Relaxed structures from a DFT study of the reaction Si2H5* → SiH* + SiH4(g) (elimination from an adsorbed fragment; the group's SiH3 leaves with one of its own H atoms) at two bonded surface atoms (Ge-Si2H5 and Ge-H) on otherwise H-covered Si(110)

They can include metastable forms and reference structures, such as a clean host or a free molecule. Learned potentials proposed many of the starting structures, and made any amorphous part.

A slab (Ge2H28Si60), relaxed in r2SCAN+rVV10 with the first 24 atoms held:
90
Lattice="11.5311 0 0 0 10.8716 0 0 0 27.5" pbc="T T F"
H 0 0.499 6
H 3.844 0.499 6
H 7.687 0.499 6
H 1.922 3.578 6
H 5.766 3.578 6
H 9.609 3.578 6
H 0 5.934 6
H 3.844 5.934 6
H 7.687 5.934 6
H 1.922 9.014 6
H 5.766 9.014 6
H 9.609 9.014 6
Si 0 1.359 7.217
Si 3.844 1.359 7.217
Si 7.687 1.359 7.217
Si 1.922 2.718 7.217
Si 5.766 2.718 7.217
Si 9.609 2.718 7.217
Si 0 6.795 7.217
Si 3.844 6.795 7.217
Si 7.687 6.795 7.217
Si 1.922 8.154 7.217
Si 5.766 8.154 7.217
Si 9.609 8.154 7.217
Si 0.003 0.001 9.13
Si 3.847 0.004 9.132
Si 7.686 0.003 9.13
Si 1.925 4.077 9.129
Si 5.766 4.072 9.141
Si 9.609 4.076 9.13
Si 0.001 5.429 9.126
Si 3.848 5.434 9.13
Si 7.687 5.432 9.127
Si 1.923 9.514 9.129
Si 5.767 9.513 9.131
Si 9.61 9.516 9.127
Si 0.005 1.366 11.044
Si 7.687 1.364 11.049
Si 9.611 2.721 11.05
Si 3.845 6.793 11.049
Si 7.692 6.794 11.043
Si 11.529 6.787 11.042
Si 1.918 8.144 11.041
Si 5.769 8.149 11.047
Si 9.614 8.154 11.04
Si 3.849 1.359 11.056
Si 1.928 2.722 11.053
Si 5.767 2.726 11.08
Si 3.841 10.839 12.949
Si 0.006 0.01 12.961
Si 1.923 4.079 12.973
Si 5.769 4.102 13.003
Si 9.609 4.077 12.974
Si 0 5.438 12.969
Si 3.841 5.446 12.979
Si 7.697 5.45 12.97
Si 1.914 9.502 12.956
Si 5.774 9.5 12.969
Si 9.621 9.521 12.951
Si 7.691 10.866 12.957
Ge 3.812 1.324 14.899
Si 7.713 1.336 14.876
Si 11.525 1.366 14.881
Si 1.894 2.723 14.889
Si 9.607 2.704 14.882
Si 0.004 6.809 14.877
Si 3.844 6.819 14.885
Si 7.718 6.828 14.872
Si 5.778 8.146 14.892
Si 1.921 8.156 14.878
Si 9.63 8.173 14.867
Ge 5.787 2.728 14.969
H 7.731 0.445 16.076
H 11.529 0.487 16.09
H 1.89 3.597 16.1
H 9.595 3.575 16.098
H 3.82 5.944 16.097
H 11.524 5.939 16.093
H 7.777 5.955 16.08
H 1.911 9.037 16.085
H 5.782 9.031 16.097
H 9.631 9.048 16.079
H 3.799 0.43 16.151
Si 5.615 3.644 17.17
H 6.229 4.984 17.346
H 4.167 3.755 17.499
H 6.058 0.758 18.408
H 8.085 2.068 18.388
Si 6.62 2.115 18.626
H 6.381 2.51 20.038

A slab (Ge2H24Si59), relaxed in r2SCAN+rVV10 with the first 24 atoms held:
85
Lattice="11.5311 0 0 0 10.8716 0 0 0 27.5" pbc="T T F"
H 0 0.499 6
H 3.844 0.499 6
H 7.687 0.499 6
H 1.922 3.578 6
H 5.766 3.578 6
H 9.609 3.578 6
H 0 5.934 6
H 3.844 5.934 6
H 7.687 5.934 6
H 1.922 9.014 6
H 5.766 9.014 6
H 9.609 9.014 6
Si 0 1.359 7.217
Si 3.844 1.359 7.217
Si 7.687 1.359 7.217
Si 1.922 2.718 7.217
Si 5.766 2.718 7.217
Si 9.609 2.718 7.217
Si 0 6.795 7.217
Si 3.844 6.795 7.217
Si 7.687 6.795 7.217
Si 1.922 8.154 7.217
Si 5.766 8.154 7.217
Si 9.609 8.154 7.217
Si 0.001 -0.001 9.127
Si 3.842 0.001 9.136
Si 1.921 4.069 9.137
Si 5.764 4.075 9.128
Si 9.61 4.079 9.128
Si 0.005 5.437 9.133
Si 3.842 5.433 9.129
Si 7.685 5.433 9.119
Si 1.923 9.516 9.127
Si 5.762 9.515 9.132
Si 9.611 9.518 9.129
Si 7.686 10.87 9.13
Si 5.761 2.707 11.04
Si 9.604 2.708 11.038
Si 0.011 6.809 11.047
Si 3.841 6.8 11.042
Si 7.692 6.818 11.015
Si 9.618 8.16 11.048
Si 7.683 1.345 11.057
Si 11.518 1.346 11.052
Si 3.845 1.35 11.067
Si 1.916 2.703 11.059
Si 1.933 8.175 11.055
Si 5.759 8.162 11.058
Si 5.767 4.083 12.933
Si 7.685 5.407 12.88
Si 3.875 0.045 13.031
Si 1.919 4.078 12.965
Si 9.619 4.066 12.95
Si 3.839 5.436 12.953
Si 11.53 5.438 12.954
Si 5.763 9.502 13
Si 9.591 9.477 12.999
Si 1.935 9.557 12.97
Si 7.688 10.859 12.987
Si 11.518 10.861 12.979
Si 7.609 6.723 14.795
Si 0.031 1.367 14.878
Si 7.724 1.376 14.872
Si 9.647 2.702 14.862
Si 1.911 2.758 14.905
Si 3.759 6.8 14.863
Si 11.518 6.784 14.878
Si 5.712 8.093 14.904
Si 9.555 8.061 14.912
Si 1.874 8.178 14.855
Ge 3.922 1.492 14.98
Ge 5.926 2.933 15.019
H 7.685 5.612 16.01
H 0.013 0.502 16.097
H 7.729 0.517 16.097
H 9.65 3.589 16.065
H 1.829 3.656 16.097
H 0.043 5.91 16.088
H 3.649 5.939 16.073
H 5.791 8.936 16.135
H 9.505 8.918 16.134
H 1.889 9.024 16.087
H 3.912 0.578 16.22
Si 6.715 4.427 16.839
H 5.522 5.355 16.862
